Relaxed surfaces of MnKW2O8 (P-1)

Miller indices refer to the conventional cell with roughly a = 10.8 Å, b = 6.0 Å, c = 5.0 Å, alpha = 91.3°, beta = 91.5°, gamma = 87.7°. A slab's termination, or an adsorbate's site, needn't be the most stable one. Unless it was free, the lattice is the bulk crystal's, which may come from another functional.

A (010) slab with OH added as an adsorbate (1 H, 4 K, 4 Mn, 33 O and 8 W atoms, net moment 1 μB), relaxed in r2SCAN+U with the first 15 atoms held:
50
Lattice="4.9667 0 0 0.2303 10.6495 0 0 0 26.0737" pbc="T T F"
O 3.363 3.412 6.342
O 4.32 7.097 6.624
K 1.464 5.319 6.745
O 4.796 1.058 6.78
O 2.847 9.438 6.917
Mn 1.444 10.605 7.363
W 3.875 2.393 7.637
W 3.807 8.205 7.846
O 2.283 1.311 7.975
O 0.411 9.279 8.149
O 0.387 3.356 8.248
O 2.328 7.24 8.516
O 2.865 3.308 9.144
O 4.803 7.332 9.419
O 4.799 1.268 9.512
O 2.936 9.334 9.694
W 1.343 2.397 9.792
W 1.37 8.195 10
K 3.751 5.276 10.535
Mn 3.718 0.005 10.715
O 2.228 1.114 10.832
O 0.807 3.536 10.971
O 0.528 9.56 11.029
O 1.846 7.082 11.212
O 3.148 3.42 12.397
O 4.501 0.949 12.484
O 4.29 7.026 12.573
O 2.879 9.441 12.679
Mn 1.344 10.502 12.747
K 1.248 5.236 13.155
W 3.597 2.228 13.546
W 3.8 8.195 13.744
O 2.023 1.17 13.818
O 0.382 9.253 13.976
O 0.137 3.108 14.196
O 2.3 7.251 14.407
O 2.624 3.209 15.086
O 4.785 7.225 15.281
O 4.479 1.126 15.389
O 2.905 9.337 15.541
W 1.149 2.272 15.732
W 1.31 8.213 15.858
Mn 3.649 0.004 16.532
O 2.058 1.004 16.642
O 0.324 9.498 16.722
K 3.607 5.232 16.768
O 0.625 3.376 16.945
O 1.826 7.219 17.17
O 4.109 0.748 18.09
H 0.024 0.438 18.338

A (010) slab with O added as an adsorbate (4 K, 4 Mn, 33 O and 8 W atoms), relaxed in r2SCAN+U with the first 15 atoms held:
49
Lattice="4.9667 0 0 0.2303 10.6495 0 0 0 26.0737" pbc="T T F"
O 3.363 3.412 6.342
O 4.32 7.097 6.624
K 1.464 5.319 6.745
O 4.796 1.058 6.78
O 2.847 9.438 6.917
Mn 1.444 10.605 7.363
W 3.875 2.393 7.637
W 3.807 8.205 7.846
O 2.283 1.311 7.975
O 0.411 9.279 8.149
O 0.387 3.356 8.248
O 2.328 7.24 8.516
O 2.865 3.308 9.144
O 4.803 7.332 9.419
O 4.799 1.268 9.512
O 2.935 9.334 9.696
W 1.344 2.395 9.791
W 1.369 8.196 10.001
K 3.751 5.275 10.535
Mn 3.718 0.006 10.718
O 2.228 1.113 10.834
O 0.809 3.535 10.97
O 0.524 9.558 11.029
O 1.842 7.08 11.212
O 3.157 3.415 12.396
O 4.503 0.947 12.487
O 4.27 7.002 12.592
O 2.862 9.426 12.682
Mn 1.336 10.497 12.76
K 1.26 5.226 13.144
W 3.607 2.232 13.554
O 2.036 1.165 13.829
W 3.774 8.18 13.752
O 0.355 9.244 13.978
O 0.149 3.116 14.194
O 2.269 7.239 14.417
O 2.624 3.219 15.082
O 4.752 7.231 15.305
O 4.502 1.136 15.373
O 2.871 9.327 15.523
W 1.153 2.276 15.739
W 1.286 8.21 15.867
Mn 3.869 10.64 16.475
O 2.111 1.036 16.658
O 0.309 9.518 16.729
K 3.594 5.239 16.817
O 0.622 3.381 16.944
O 1.806 7.223 17.18
O 4.12 0.683 18.042

A (010) slab with O added as an adsorbate (4 K, 4 Mn, 33 O and 8 W atoms), relaxed in r2SCAN+U with the first 15 atoms held:
49
Lattice="4.9667 0 0 0.2303 10.6495 0 0 0 26.0737" pbc="T T F"
O 3.363 3.412 6.342
O 4.32 7.097 6.624
K 1.464 5.319 6.745
O 4.796 1.058 6.78
O 2.847 9.438 6.917
Mn 1.444 10.605 7.363
W 3.875 2.393 7.637
W 3.807 8.205 7.846
O 2.283 1.311 7.975
O 0.411 9.279 8.149
O 0.387 3.356 8.248
O 2.328 7.24 8.516
O 2.865 3.308 9.144
O 4.803 7.332 9.419
O 4.799 1.268 9.512
O 2.933 9.338 9.711
W 1.348 2.388 9.793
W 1.366 8.2 10.003
K 3.765 5.274 10.5
Mn 3.717 0.011 10.732
O 2.229 1.114 10.841
O 0.807 3.535 10.962
O 0.511 9.538 11.051
O 1.835 7.071 11.202
O 3.19 3.393 12.312
O 4.476 0.884 12.509
O 4.2 6.899 12.65
O 2.755 9.312 12.783
Mn 1.257 10.403 12.855
K 1.317 5.217 13.063
W 3.701 2.314 13.538
W 3.673 8.053 13.822
O 2.073 1.128 13.921
O 0.269 3.131 14.054
O 0.228 9.187 14.062
O 2.174 7.127 14.486
O 2.764 3.213 15.009
O 4.632 1.151 15.346
O 4.654 7.125 15.377
W 1.306 2.089 15.567
O 2.771 9.145 15.592
W 1.175 8.074 15.978
Mn 3.853 10.482 16.219
O 2.225 0.968 16.659
O 0.86 3.273 16.84
O 0.286 9.441 16.815
K 3.452 5.201 16.986
O 1.699 7.151 17.322
O 0.908 4.378 17.58

A (010) slab with O added as an adsorbate (4 K, 4 Mn, 33 O and 8 W atoms, net moment 4 μB), relaxed in r2SCAN+U with the first 15 atoms held:
49
Lattice="4.9667 0 0 0.2303 10.6495 0 0 0 26.0737" pbc="T T F"
O 3.363 3.412 6.342
O 4.32 7.097 6.624
K 1.464 5.319 6.745
O 4.796 1.058 6.78
O 2.847 9.438 6.917
Mn 1.444 10.605 7.363
W 3.875 2.393 7.637
W 3.807 8.205 7.846
O 2.283 1.311 7.975
O 0.411 9.279 8.149
O 0.387 3.356 8.248
O 2.328 7.24 8.516
O 2.865 3.308 9.144
O 4.803 7.332 9.419
O 4.799 1.268 9.512
O 2.933 9.336 9.695
W 1.341 2.399 9.793
W 1.372 8.194 10
K 3.749 5.271 10.515
Mn 3.713 0.009 10.734
O 2.217 1.112 10.84
O 0.802 3.542 10.967
O 0.531 9.562 11.032
O 1.858 7.081 11.208
O 3.127 3.414 12.36
O 4.477 0.949 12.507
O 4.336 7.024 12.492
O 2.912 9.447 12.665
Mn 1.347 10.514 12.708
K 1.247 5.22 13.187
W 3.538 2.249 13.547
W 3.861 8.184 13.673
O 1.979 1.156 13.79
O 0.421 9.229 13.94
O 0.075 3.095 14.221
O 2.364 7.281 14.371
O 2.557 3.205 15.034
O 4.833 7.151 15.203
O 4.424 1.1 15.532
O 3 9.29 15.631
W 1.088 2.221 15.735
W 1.323 8.134 15.841
O 2.06 0.979 16.541
O 0.391 9.442 16.621
Mn 3.832 10.536 16.611
K 3.646 5.177 16.751
O 0.623 3.301 17.001
O 1.813 7.118 17.149
O 3.84 10.627 18.134

A (010) slab with O added as an adsorbate (4 K, 4 Mn, 33 O and 8 W atoms, net moment 2 μB), relaxed in r2SCAN+U with the first 15 atoms held:
49
Lattice="4.9667 0 0 0.2303 10.6495 0 0 0 26.0737" pbc="T T F"
O 3.363 3.412 6.342
O 4.32 7.097 6.624
K 1.464 5.319 6.745
O 4.796 1.058 6.78
O 2.847 9.438 6.917
Mn 1.444 10.605 7.363
W 3.875 2.393 7.637
W 3.807 8.205 7.846
O 2.283 1.311 7.975
O 0.411 9.279 8.149
O 0.387 3.356 8.248
O 2.328 7.24 8.516
O 2.865 3.308 9.144
O 4.803 7.332 9.419
O 4.799 1.268 9.512
O 2.936 9.334 9.697
W 1.343 2.397 9.791
W 1.371 8.194 10
K 3.75 5.271 10.52
Mn 3.719 0.009 10.724
O 2.228 1.114 10.829
O 0.805 3.536 10.97
O 0.529 9.561 11.031
O 1.85 7.08 11.211
O 3.145 3.413 12.376
O 4.487 0.94 12.513
O 4.311 7.007 12.523
O 2.887 9.432 12.684
Mn 1.338 10.501 12.733
K 1.251 5.212 13.177
W 3.563 2.244 13.555
W 3.828 8.171 13.697
O 2.003 1.154 13.793
O 0.385 9.221 13.953
O 0.115 3.083 14.211
O 2.314 7.271 14.377
O 2.602 3.203 15.059
O 4.78 7.151 15.242
O 4.45 1.124 15.547
W 1.122 2.249 15.747
O 2.97 9.242 15.652
W 1.291 8.099 15.867
O 2.061 0.976 16.542
Mn 3.84 10.52 16.539
O 0.403 9.446 16.642
K 3.646 5.17 16.892
O 0.661 3.339 17.004
O 1.769 7.066 17.164
O 3.807 10.581 18.112

A (010) slab with O2H added as an adsorbate (1 H, 4 K, 4 Mn, 34 O and 8 W atoms, net moment 1 μB), relaxed in r2SCAN+U with the first 15 atoms held:
51
Lattice="4.9667 0 0 0.2303 10.6495 0 0 0 26.0737" pbc="T T F"
O 3.363 3.412 6.342
O 4.32 7.097 6.624
K 1.464 5.319 6.745
O 4.796 1.058 6.78
O 2.847 9.438 6.917
Mn 1.444 10.605 7.363
W 3.875 2.393 7.637
W 3.807 8.205 7.846
O 2.283 1.311 7.975
O 0.411 9.279 8.149
O 0.387 3.356 8.248
O 2.328 7.24 8.516
O 2.865 3.308 9.144
O 4.803 7.332 9.419
O 4.799 1.268 9.512
O 2.935 9.333 9.695
W 1.343 2.395 9.79
W 1.372 8.192 9.999
K 3.755 5.263 10.537
Mn 3.717 0.009 10.726
O 2.226 1.11 10.824
O 0.809 3.536 10.97
O 0.529 9.554 11.045
O 1.845 7.072 11.207
O 3.149 3.377 12.399
O 4.476 0.917 12.493
O 4.277 6.973 12.586
O 2.862 9.398 12.653
Mn 1.324 10.492 12.73
K 1.26 5.19 13.133
W 3.588 2.217 13.585
W 3.77 8.177 13.717
O 1.995 1.111 13.82
O 0.35 9.192 13.99
O 0.133 3.104 14.189
O 2.265 7.219 14.398
O 2.595 3.147 15.071
O 4.734 7.163 15.308
O 4.489 1.074 15.401
O 2.898 9.253 15.494
W 1.099 2.163 15.717
W 1.255 8.112 15.846
Mn 3.781 10.465 16.541
O 2.103 0.972 16.644
O 0.373 9.475 16.74
K 3.564 5.121 16.756
O 0.576 3.257 16.946
O 1.772 7.124 17.162
O 3.385 10.051 18.29
H 4.881 8.963 18.484
O 3.987 8.968 18.892

A (010) slab with O2H added as an adsorbate (1 H, 4 K, 4 Mn, 34 O and 8 W atoms, net moment 1 μB), relaxed in r2SCAN+U with the first 15 atoms held:
51
Lattice="4.9667 0 0 0.2303 10.6495 0 0 0 26.0737" pbc="T T F"
O 3.363 3.412 6.342
O 4.32 7.097 6.624
K 1.464 5.319 6.745
O 4.796 1.058 6.78
O 2.847 9.438 6.917
Mn 1.444 10.605 7.363
W 3.875 2.393 7.637
W 3.807 8.205 7.846
O 2.283 1.311 7.975
O 0.411 9.279 8.149
O 0.387 3.356 8.248
O 2.328 7.24 8.516
O 2.865 3.308 9.144
O 4.803 7.332 9.419
O 4.799 1.268 9.512
O 2.934 9.337 9.69
W 1.343 2.396 9.791
W 1.372 8.197 9.997
K 3.749 5.263 10.532
Mn 3.717 0.01 10.73
O 2.226 1.115 10.833
O 0.809 3.537 10.97
O 0.531 9.565 11.035
O 1.852 7.083 11.206
O 3.149 3.392 12.42
O 4.492 0.944 12.509
O 4.311 7.003 12.527
O 2.897 9.437 12.628
Mn 1.344 10.512 12.721
K 1.256 5.202 13.139
W 3.586 2.224 13.599
W 3.811 8.191 13.674
O 2.001 1.129 13.831
O 0.39 9.209 13.952
O 0.122 3.12 14.232
O 2.314 7.248 14.352
O 2.587 3.157 15.095
O 4.786 7.164 15.245
O 4.49 1.068 15.426
O 2.946 9.276 15.486
W 1.095 2.168 15.738
W 1.291 8.127 15.824
O 2.107 0.971 16.646
Mn 3.806 10.447 16.559
K 3.65 5.177 16.665
O 0.391 9.454 16.685
O 0.571 3.229 17
O 1.838 7.119 17.114
O 3.296 9.811 18.204
O 3.8 0.341 18.552
H 3.08 0.993 18.649

A (010) slab (4 K, 4 Mn, 32 O and 8 W atoms), relaxed in r2SCAN+U with the first 15 atoms held:
48
Lattice="4.9667 0 0 0.2303 10.6495 0 0 0 26.0737" pbc="T T F"
O 3.363 3.412 6.342
O 4.32 7.097 6.624
K 1.464 5.319 6.745
O 4.796 1.058 6.78
O 2.847 9.438 6.917
Mn 1.444 10.605 7.363
W 3.875 2.393 7.637
W 3.807 8.205 7.846
O 2.283 1.311 7.975
O 0.411 9.279 8.149
O 0.387 3.356 8.248
O 2.328 7.24 8.516
O 2.865 3.308 9.144
O 4.803 7.332 9.419
O 4.799 1.268 9.512
O 2.935 9.333 9.711
W 1.35 2.388 9.792
W 1.365 8.2 10.007
K 3.756 5.268 10.504
Mn 3.727 0.011 10.718
O 2.243 1.117 10.824
O 0.811 3.531 10.967
O 0.516 9.544 11.053
O 1.831 7.068 11.205
O 3.189 3.39 12.365
O 4.503 0.914 12.517
O 4.208 6.927 12.603
O 2.776 9.341 12.745
Mn 1.291 10.447 12.853
K 1.263 5.189 13.067
W 3.653 2.258 13.564
W 3.669 8.07 13.778
O 2.083 1.125 13.859
O 0.219 9.19 14.057
O 0.215 3.125 14.154
O 2.153 7.151 14.428
O 2.691 3.217 15.054
O 4.632 7.101 15.322
O 4.609 1.176 15.424
O 2.735 9.146 15.598
W 1.212 2.252 15.724
W 1.144 8.062 15.934
Mn 3.805 10.501 16.21
O 2.172 1.02 16.654
K 3.556 5.137 16.823
O 0.224 9.398 16.791
O 0.699 3.362 16.947
O 1.652 7.043 17.229
